Relaxed structures from a DFT study of these cases, among others:
- an antiparallel bilayer of MoSe2 in AbA BaB stacking; sites lettered from the bottom, anions in capitals
- an antiparallel bilayer of MoSe2 in AbA CbC stacking; sites lettered from the bottom, anions in capitals
- an antiparallel bilayer of MoSe2 midway between AbA BaB and AbA CbC stacking; sites lettered from the bottom, anions in capitals
- an antiparallel bilayer of MoSe2 in AbA AcA stacking; sites lettered from the bottom, anions in capitals
- an antiparallel bilayer of MoSe2 sliding from AbA BaB to AbA CbC stacking; sites lettered from the bottom, anions in capitals
- an antiparallel bilayer of MoSe2 with its upper layer shifted 1/6 of the cell's long diagonal from AbA AcA stacking; sites lettered from the bottom, anions in capitals
- an antiparallel bilayer of MoSe2 with its upper layer shifted 5/12 of the cell's long diagonal from AbA AcA stacking; sites lettered from the bottom, anions in capitals
- an antiparallel bilayer of MoSe2 with its upper layer shifted 7/12 of the cell's long diagonal from AbA AcA stacking; sites lettered from the bottom, anions in capitals

They can include metastable forms, forms that only their symmetry keeps from distorting, and reference structures, such as a clean host or a free molecule. Many lattices were held, and may come from another functional.

A free-standing sheet (2 Mo and 4 Se atoms), relaxed in r2SCAN+rVV10:
6
Lattice="2.8598 -1.6511 0 2.8598 1.6511 0 0 0 24" pbc="T T F"
Se 0 0 6.754
Mo 1.907 0 8.415
Se 0 0 10.076
Se 0 0 13.924
Mo 3.813 0 15.585
Se 0 0 17.246

A free-standing sheet (2 Mo and 4 Se atoms), relaxed in r2SCAN+rVV10 with the layers' lateral shift held:
6
Lattice="2.8598 -1.6511 0 2.8598 1.6511 0 0 0 24" pbc="T T F"
Se 0.003 0 6.881
Mo 1.907 0 8.541
Se 5.717 0 10.203
Se 0.956 0 13.797
Mo 4.766 0 15.459
Se 0.95 0 17.119

A free-standing sheet (2 Mo and 4 Se atoms), relaxed in r2SCAN+rVV10:
6
Lattice="2.8598 -1.6511 0 2.8598 1.6511 0 0 0 24" pbc="T T F"
Se 0 0 7.049
Mo 1.907 0 8.709
Se 0 0 10.371
Se 1.907 0 13.629
Mo 0 0 15.291
Se 1.907 0 16.951

A free-standing sheet (2 Mo and 4 Se atoms), relaxed in r2SCAN+rVV10 with the layers' lateral shift held:
6
Lattice="2.8598 -1.6511 0 2.8598 1.6511 0 0 0 24" pbc="T T F"
Se 5.718 0 7.019
Mo 1.907 0 8.679
Se 0.001 0 10.341
Se 2.382 0 13.659
Mo 0.476 0 15.321
Se 2.385 0 16.981

A free-standing sheet (2 Mo and 4 Se atoms), relaxed in r2SCAN+rVV10 with the layers' lateral shift held:
6
Lattice="2.8598 -1.6511 0 2.8598 1.6511 0 0 0 24" pbc="T T F"
Se 5.719 0 6.981
Mo 1.907 0 8.642
Se 0.001 0 10.304
Se 2.859 0 13.696
Mo 0.953 0 15.358
Se 2.861 0 17.019

A free-standing sheet (2 Mo and 4 Se atoms), relaxed in r2SCAN+rVV10 with the layers' lateral shift held:
6
Lattice="2.8598 -1.6511 0 2.8598 1.6511 0 0 0 24" pbc="T T F"
Se 0 0 6.986
Mo 1.907 0 8.647
Se 5.719 0 10.308
Se 3.337 0 13.692
Mo 1.43 0 15.353
Se 3.336 0 17.014

A free-standing sheet (2 Mo and 4 Se atoms), relaxed in r2SCAN+rVV10:
6
Lattice="2.8598 -1.6511 0 2.8598 1.6511 0 0 0 24" pbc="T T F"
Se 0 0 7.003
Mo 1.907 0 8.664
Se 0 0 10.325
Se 3.813 0 13.675
Mo 1.907 0 15.336
Se 3.813 0 16.997

A free-standing sheet (2 Mo and 4 Se atoms), relaxed in r2SCAN+rVV10 with the layers' lateral shift held:
6
Lattice="2.8598 -1.6511 0 2.8598 1.6511 0 0 0 24" pbc="T T F"
Se 5.718 0 6.87
Mo 1.906 0 8.53
Se 0.002 0 10.192
Se 4.764 0 13.808
Mo 2.86 0 15.47
Se 4.768 0 17.13

A free-standing sheet (2 Mo and 4 Se atoms), relaxed in rev-vdW-DF2:
6
Lattice="2.8525 -1.6469 0 2.8525 1.6469 0 0 0 24" pbc="T T F"
Se 0 0 6.767
Mo 1.902 0 8.445
Se 0 0 10.126
Se 0 0 13.874
Mo 3.803 0 15.555
Se 0 0 17.233

A free-standing sheet (2 Mo and 4 Se atoms), relaxed in rev-vdW-DF2 with the layers' lateral shift held:
6
Lattice="2.8525 -1.6469 0 2.8525 1.6469 0 0 0 24" pbc="T T F"
Se 0.003 0 6.883
Mo 1.902 0 8.561
Se 5.702 0 10.241
Se 0.954 0 13.759
Mo 4.754 0 15.439
Se 0.948 0 17.117

A free-standing sheet (2 Mo and 4 Se atoms), relaxed in rev-vdW-DF2:
6
Lattice="2.8525 -1.6469 0 2.8525 1.6469 0 0 0 24" pbc="T T F"
Se 0 0 7.059
Mo 1.902 0 8.737
Se 0 0 10.418
Se 1.902 0 13.582
Mo 0 0 15.263
Se 1.902 0 16.941

A free-standing sheet (2 Mo and 4 Se atoms), relaxed in rev-vdW-DF2 with the layers' lateral shift held:
6
Lattice="2.8525 -1.6469 0 2.8525 1.6469 0 0 0 24" pbc="T T F"
Se 5.703 0 7.027
Mo 1.902 0 8.705
Se 0.002 0 10.386
Se 2.375 0 13.614
Mo 0.475 0 15.295
Se 2.379 0 16.973

A free-standing sheet (2 Mo and 4 Se atoms), relaxed in rev-vdW-DF2 with the layers' lateral shift held:
6
Lattice="2.8525 -1.6469 0 2.8525 1.6469 0 0 0 24" pbc="T T F"
Se 5.704 0 6.988
Mo 1.902 0 8.666
Se 0.001 0 10.347
Se 2.852 0 13.653
Mo 0.95 0 15.334
Se 2.854 0 17.012

A free-standing sheet (2 Mo and 4 Se atoms), relaxed in rev-vdW-DF2 with the layers' lateral shift held:
6
Lattice="2.8525 -1.6469 0 2.8525 1.6469 0 0 0 24" pbc="T T F"
Se 0 0 6.993
Mo 1.902 0 8.671
Se 5.704 0 10.351
Se 3.329 0 13.649
Mo 1.426 0 15.329
Se 3.328 0 17.007

A free-standing sheet (2 Mo and 4 Se atoms), relaxed in rev-vdW-DF2:
6
Lattice="2.8525 -1.6469 0 2.8525 1.6469 0 0 0 24" pbc="T T F"
Se 0 0 7.019
Mo 1.902 0 8.698
Se 0 0 10.377
Se 3.803 0 13.623
Mo 1.902 0 15.302
Se 3.803 0 16.981

A free-standing sheet (2 Mo and 4 Se atoms), relaxed in rev-vdW-DF2 with the layers' lateral shift held:
6
Lattice="2.8525 -1.6469 0 2.8525 1.6469 0 0 0 24" pbc="T T F"
Se 5.703 0 6.87
Mo 1.902 0 8.548
Se 0.002 0 10.228
Se 4.752 0 13.772
Mo 2.853 0 15.452
Se 4.756 0 17.13

A free-standing sheet (2 Mo and 4 Se atoms), relaxed in optB86b-vdW:
6
Lattice="2.8502 -1.6456 0 2.8502 1.6456 0 0 0 24" pbc="T T F"
Se 0 0 6.762
Mo 1.9 0 8.441
Se 0 0 10.121
Se 0 0 13.879
Mo 3.8 0 15.559
Se 0 0 17.238

A free-standing sheet (2 Mo and 4 Se atoms), relaxed in optB86b-vdW with the layers' lateral shift held:
6
Lattice="2.8502 -1.6456 0 2.8502 1.6456 0 0 0 24" pbc="T T F"
Se 0.003 0 6.877
Mo 1.9 0 8.556
Se 5.698 0 10.237
Se 0.953 0 13.763
Mo 4.75 0 15.444
Se 0.947 0 17.123

A free-standing sheet (2 Mo and 4 Se atoms), relaxed in optB86b-vdW:
6
Lattice="2.8502 -1.6456 0 2.8502 1.6456 0 0 0 24" pbc="T T F"
Se 0 0 7.053
Mo 1.9 0 8.731
Se 0 0 10.413
Se 1.9 0 13.587
Mo 0 0 15.269
Se 1.9 0 16.947

A free-standing sheet (2 Mo and 4 Se atoms), relaxed in optB86b-vdW with the layers' lateral shift held:
6
Lattice="2.8502 -1.6456 0 2.8502 1.6456 0 0 0 24" pbc="T T F"
Se 5.699 0 7.021
Mo 1.9 0 8.7
Se 0.002 0 10.381
Se 2.374 0 13.619
Mo 0.475 0 15.3
Se 2.377 0 16.979

A free-standing sheet (2 Mo and 4 Se atoms), relaxed in optB86b-vdW with the layers' lateral shift held:
6
Lattice="2.8502 -1.6456 0 2.8502 1.6456 0 0 0 24" pbc="T T F"
Se 5.699 0 6.981
Mo 1.9 0 8.66
Se 0.001 0 10.341
Se 2.85 0 13.659
Mo 0.95 0 15.34
Se 2.851 0 17.019

A free-standing sheet (2 Mo and 4 Se atoms), relaxed in optB86b-vdW with the layers' lateral shift held:
6
Lattice="2.8502 -1.6456 0 2.8502 1.6456 0 0 0 24" pbc="T T F"
Se 0 0 6.983
Mo 1.9 0 8.662
Se -0.001 0 10.343
Se 3.326 0 13.657
Mo 1.425 0 15.338
Se 3.325 0 17.017

A free-standing sheet (2 Mo and 4 Se atoms), relaxed in optB86b-vdW:
6
Lattice="2.8502 -1.6456 0 2.8502 1.6456 0 0 0 24" pbc="T T F"
Se 0 0 7.01
Mo 1.9 0 8.69
Se 0 0 10.37
Se 3.8 0 13.63
Mo 1.9 0 15.31
Se 3.8 0 16.99

A free-standing sheet (2 Mo and 4 Se atoms), relaxed in optB86b-vdW with the layers' lateral shift held:
6
Lattice="2.8502 -1.6456 0 2.8502 1.6456 0 0 0 24" pbc="T T F"
Se 5.698 0 6.864
Mo 1.9 0 8.543
Se 0.002 0 10.224
Se 4.748 0 13.776
Mo 2.85 0 15.457
Se 4.752 0 17.136

A free-standing sheet (2 Mo and 4 Se atoms), relaxed in LDA:
6
Lattice="2.8095 -1.6221 0 2.8095 1.6221 0 0 0 24" pbc="T T F"
Se 0 0 6.801
Mo 1.873 0 8.462
Se 0 0 10.126
Se 0 0 13.874
Mo 3.746 0 15.538
Se 0 0 17.199

A free-standing sheet (2 Mo and 4 Se atoms), relaxed in LDA with the layers' lateral shift held:
6
Lattice="2.8095 -1.6221 0 2.8095 1.6221 0 0 0 24" pbc="T T F"
Se 0.002 0 6.938
Mo 1.873 0 8.6
Se 5.617 0 10.264
Se 0.939 0 13.736
Mo 4.683 0 15.4
Se 0.934 0 17.062

A free-standing sheet (2 Mo and 4 Se atoms), relaxed in LDA:
6
Lattice="2.8095 -1.6221 0 2.8095 1.6221 0 0 0 24" pbc="T T F"
Se 0 0 7.15
Mo 1.873 0 8.811
Se 0 0 10.477
Se 1.873 0 13.523
Mo 0 0 15.189
Se 1.873 0 16.85

A free-standing sheet (2 Mo and 4 Se atoms), relaxed in LDA with the layers' lateral shift held:
6
Lattice="2.8095 -1.6221 0 2.8095 1.6221 0 0 0 24" pbc="T T F"
Se 5.617 0 7.112
Mo 1.873 0 8.773
Se 0.002 0 10.438
Se 2.339 0 13.562
Mo 0.468 0 15.227
Se 2.343 0 16.888

A free-standing sheet (2 Mo and 4 Se atoms), relaxed in LDA with the layers' lateral shift held:
6
Lattice="2.8095 -1.6221 0 2.8095 1.6221 0 0 0 24" pbc="T T F"
Se 5.618 0 7.062
Mo 1.873 0 8.724
Se 0.001 0 10.388
Se 2.809 0 13.612
Mo 0.936 0 15.276
Se 2.811 0 16.938

A free-standing sheet (2 Mo and 4 Se atoms), relaxed in LDA with the layers' lateral shift held:
6
Lattice="2.8095 -1.6221 0 2.8095 1.6221 0 0 0 24" pbc="T T F"
Se 0 0 7.06
Mo 1.873 0 8.722
Se 0 0 10.386
Se 3.278 0 13.614
Mo 1.405 0 15.278
Se 3.278 0 16.94

A free-standing sheet (2 Mo and 4 Se atoms), relaxed in LDA:
6
Lattice="2.8095 -1.6221 0 2.8095 1.6221 0 0 0 24" pbc="T T F"
Se 0 0 7.086
Mo 1.873 0 8.748
Se 0 0 10.411
Se 3.746 0 13.589
Mo 1.873 0 15.252
Se 3.746 0 16.914

A free-standing sheet (2 Mo and 4 Se atoms), relaxed in LDA with the layers' lateral shift held:
6
Lattice="2.8095 -1.6221 0 2.8095 1.6221 0 0 0 24" pbc="T T F"
Se 5.618 0 6.914
Mo 1.873 0 8.575
Se 0.001 0 10.239
Se 4.681 0 13.761
Mo 2.809 0 15.425
Se 4.684 0 17.086

A free-standing sheet (2 Mo and 4 Se atoms), relaxed in r2SCAN+rVV10 with the layers' lateral shift held:
6
Lattice="2.8598 -1.6511 0 2.8598 1.6511 0 0 0 24" pbc="T T F"
Se 2.859 1.648 6.944
Mo 1.907 0 8.605
Se 2.86 -1.648 10.266
Se 2.859 0.41 13.734
Mo 0.953 0.413 15.395
Se 2.86 0.416 17.056
